Relaxed crystal structures

Sr6CaZr(BO3)6 (R-3), relaxed in r2SCAN+rVV10:
{"group": "R-3", "cell": {"a": 12.209, "c": 9.319}, "sites": [["Sr", "18f", 0.0357, 0.4676, 0.3129], ["Ca", "3a", 0, 0, 0], ["Zr", "3b", 0, 0, 0.5], ["B", "18f", 0.0618, 0.1971, 0.2365], ["O", "18f", 0.0093, 0.2658, 0.188], ["O", "18f", 0.0316, 0.8653, 0.1534], ["O", "18f", 0.0465, 0.1615, 0.382]]}

Ba6CaZr(BO3)6 (R-3), relaxed in r2SCAN+rVV10:
{"group": "R-3", "cell": {"a": 12.768, "c": 9.541}, "sites": [["Ba", "18f", 0.0349, 0.4684, 0.31], ["Ca", "3a", 0, 0, 0], ["Zr", "3b", 0, 0, 0.5], ["B", "18f", 0.0604, 0.1897, 0.2385], ["O", "18f", 0.0136, 0.26, 0.1947], ["O", "18f", 0.0316, 0.8723, 0.1538], ["O", "18f", 0.0463, 0.1539, 0.3805]]}

NaBa6Nb(BO3)6 (R-3), relaxed in r2SCAN+rVV10:
{"group": "R-3", "cell": {"a": 12.689, "c": 9.561}, "sites": [["Ba", "18f", 0.0286, 0.4669, 0.3107], ["Na", "3a", 0, 0, 0], ["Nb", "3b", 0, 0, 0.5], ["B", "18f", 0.0614, 0.1859, 0.2405], ["O", "18f", 0.0158, 0.2589, 0.2007], ["O", "18f", 0.0259, 0.8656, 0.1624], ["O", "18f", 0.0405, 0.1443, 0.3834]]}

Sr6PbZr(BO3)6 (R-3), relaxed in r2SCAN+rVV10:
{"group": "R-3", "cell": {"a": 12.399, "c": 9.392}, "sites": [["Sr", "18f", 0.0364, 0.4655, 0.3117], ["Pb", "3a", 0, 0, 0], ["Zr", "3b", 0, 0, 0.5], ["B", "18f", 0.0595, 0.1998, 0.2429], ["O", "18f", 0.0032, 0.2619, 0.1917], ["O", "18f", 0.038, 0.8606, 0.1645], ["O", "18f", 0.0385, 0.1586, 0.385]]}

Ba7Zr(BO3)6 (R-3), relaxed in r2SCAN+rVV10:
{"group": "R-3", "cell": {"a": 13.029, "c": 9.676}, "sites": [["Ba", "18f", 0.0381, 0.4682, 0.3081], ["Ba", "3a", 0, 0, 0], ["Zr", "3b", 0, 0, 0.5], ["B", "18f", 0.0607, 0.1955, 0.2475], ["O", "18f", 0.0072, 0.2562, 0.2009], ["O", "18f", 0.0397, 0.8634, 0.1683], ["O", "18f", 0.0402, 0.1514, 0.3843]]}

Ba6BiSc(BO3)6 (R-3), relaxed in r2SCAN+rVV10:
{"group": "R-3", "cell": {"a": 12.795, "c": 9.512}, "sites": [["Ba", "18f", 0.0402, 0.471, 0.3056], ["Bi", "3a", 0, 0, 0], ["Sc", "3b", 0, 0, 0.5], ["B", "18f", 0.0585, 0.1905, 0.242], ["O", "18f", 0.0107, 0.258, 0.1929], ["O", "18f", 0.0333, 0.8738, 0.1541], ["O", "18f", 0.0474, 0.1566, 0.3822]]}

Ba6BiAl(BO3)6 (R-3), relaxed in r2SCAN+rVV10:
{"group": "R-3", "cell": {"a": 12.746, "c": 9.329}, "sites": [["Ba", "18f", 0.0398, 0.4728, 0.3006], ["Bi", "3a", 0, 0, 0], ["Al", "3b", 0, 0, 0.5], ["B", "18f", 0.0576, 0.1839, 0.2491], ["O", "18f", 0.0142, 0.2571, 0.2028], ["O", "18f", 0.0291, 0.8721, 0.1576], ["O", "18f", 0.0407, 0.1428, 0.389]]}

Ba6BiAl(BO3)6 (P-3m1), relaxed in r2SCAN+rVV10:
{"group": "P-3m1", "cell": {"a": 5.334, "c": 17.241}, "sites": [["Al", "1a", 0, 0, 0], ["Bi", "1b", 0, 0, 0.5], ["Ba", "2d", "1/3", "2/3", 0.8867], ["Ba", "2d", "1/3", "2/3", 0.6414], ["Ba", "2c", 0, 0, 0.2414], ["B", "2d", "1/3", "2/3", 0.0628], ["B", "2d", "1/3", "2/3", 0.2371], ["B", "2d", "1/3", "2/3", 0.4098], ["O", "6i", 0.1813, 0.8187, 0.0631], ["O", "6i", 0.4825, 0.5175, 0.2372], ["O", "6i", 0.1844, 0.8156, 0.4083]]}
